Relaxed structures: GaAs/In0.1875Al0.0625Ga0.75As0.8125P0.1875 on GaAs(001)

Each layer is strained to the substrate's lattice, and an alloy is one quasirandom cell.

Bulk In0.1875Al0.0625Ga0.75As0.8125P0.1875, strained in its (001) plane (1 Al, 13 As, 12 Ga, 3 In and 3 P atoms), relaxed in r2SCAN+rVV10:
32
Lattice="7.9917 0 0 0 7.9917 0 0 0 11.4652" pbc="T T T"
Ga 4.007 3.991 0.729
In 7.987 3.999 0.702
Ga 4.043 0.006 0.77
In 7.949 7.99 0.755
As 2.096 0.012 2.219
P 5.896 0.007 2.227
As 2.08 3.984 2.25
As 5.915 3.987 2.248
Ga 5.983 1.937 3.614
Ga 2.043 6.019 3.618
Ga 5.943 6.051 3.575
Al 1.988 1.97 3.659
P 7.969 1.885 4.937
As 7.975 6.095 4.936
As 4.002 1.984 5.061
As 4.01 6.007 5.066
Ga 7.943 0.037 6.438
Ga 4.006 3.993 6.445
In 7.984 3.952 6.401
Ga 4.044 0.004 6.484
As 2.007 0.008 7.838
P 5.984 0.008 7.843
As 2.095 3.992 7.93
As 5.9 3.993 7.931
Ga 5.944 1.938 9.25
Ga 5.95 6.058 9.241
Ga 2.053 1.97 9.297
Ga 2.048 6.025 9.289
As 7.981 1.979 10.572
As 7.98 6.014 10.57
As 4.015 1.97 10.776
As 4.016 6.023 10.776

A superlattice of the two layers (2 Al, 43 As, 41 Ga, 5 In and 5 P atoms), relaxed in r2SCAN:
96
Lattice="7.9917 0 0 0 7.9917 0 0 0 34.1516" pbc="T T T"
Ga 7.976 3.952 0.649
Ga 3.994 0.004 0.749
Ga 7.989 0.047 0.656
Ga 4.005 3.992 0.736
As 1.973 0.008 2.112
As 6.014 0.007 2.113
As 1.974 3.986 2.095
As 6.013 3.987 2.116
Ga 1.989 2.001 3.526
Ga 6 1.996 3.532
Ga 1.978 5.99 3.508
Ga 6.01 5.994 3.515
As 0 1.999 4.944
As 3.993 1.999 4.932
As 0 5.992 4.941
As 3.992 5.993 4.911
Ga 0 3.996 6.348
Ga 3.995 4 6.34
Ga 0.001 7.99 6.346
Ga 3.994 7.987 6.339
As 1.996 3.997 7.755
As 5.995 3.997 7.755
As 1.996 7.989 7.754
As 5.995 7.989 7.754
Ga 1.993 1.997 9.164
Ga 6 1.998 9.166
Ga 1.992 5.994 9.167
Ga 6 5.993 9.168
As 0.002 1.997 10.595
As 3.995 1.998 10.559
As 0.002 5.993 10.595
As 3.995 5.992 10.56
Ga 0.005 3.996 12.016
Ga 3.993 3.995 11.964
Ga 0 7.99 12.017
Ga 3.997 7.991 11.96
As 2.029 3.996 13.412
As 5.966 3.996 13.392
As 2.031 7.989 13.399
As 5.963 7.989 13.4
Ga 2.045 1.989 14.818
Ga 5.953 2.002 14.805
Ga 2.05 6 14.824
Ga 5.948 5.987 14.81
As 7.989 1.989 16.119
As 7.989 6.001 16.117
As 4.006 1.999 16.305
As 4.007 5.99 16.324
Ga 4.045 0.009 17.747
In 0.011 3.997 17.724
Ga 3.996 3.985 17.759
In 7.95 7.988 17.753
As 2.102 0.014 19.212
P 5.892 0.008 19.219
As 2.081 3.983 19.281
As 5.919 3.985 19.254
Ga 5.983 1.933 20.615
Ga 2.045 6.028 20.624
Ga 5.941 6.053 20.574
Al 1.989 1.962 20.668
P 7.968 1.883 21.941
As 7.974 6.099 21.937
As 4.003 1.982 22.063
As 4.011 6.009 22.069
Ga 7.941 0.038 23.44
Ga 4.007 3.993 23.446
In 7.985 3.955 23.402
Ga 4.045 0.004 23.486
As 2.007 0.01 24.835
P 5.984 0.009 24.842
As 2.097 3.993 24.933
As 5.899 3.993 24.933
Ga 5.943 1.934 26.249
Ga 5.949 6.063 26.24
Ga 2.054 1.968 26.298
Ga 2.049 6.031 26.288
As 7.979 1.975 27.566
As 7.979 6.02 27.562
As 4.016 1.959 27.778
As 4.017 6.035 27.778
In 7.977 4 29.148
Ga 4.01 3.991 29.169
In 7.952 7.991 29.217
Ga 4.043 0.007 29.264
As 2.079 0.012 30.709
P 5.914 0.008 30.712
As 2.081 3.984 30.67
As 5.908 3.989 30.693
Ga 5.954 6.037 32.042
Al 1.976 2.005 32.108
Ga 5.993 1.956 32.08
Ga 2.028 5.987 32.068
P 7.976 1.995 33.423
As 7.981 5.997 33.425
As 3.992 1.993 33.495
As 3.999 5.999 33.502
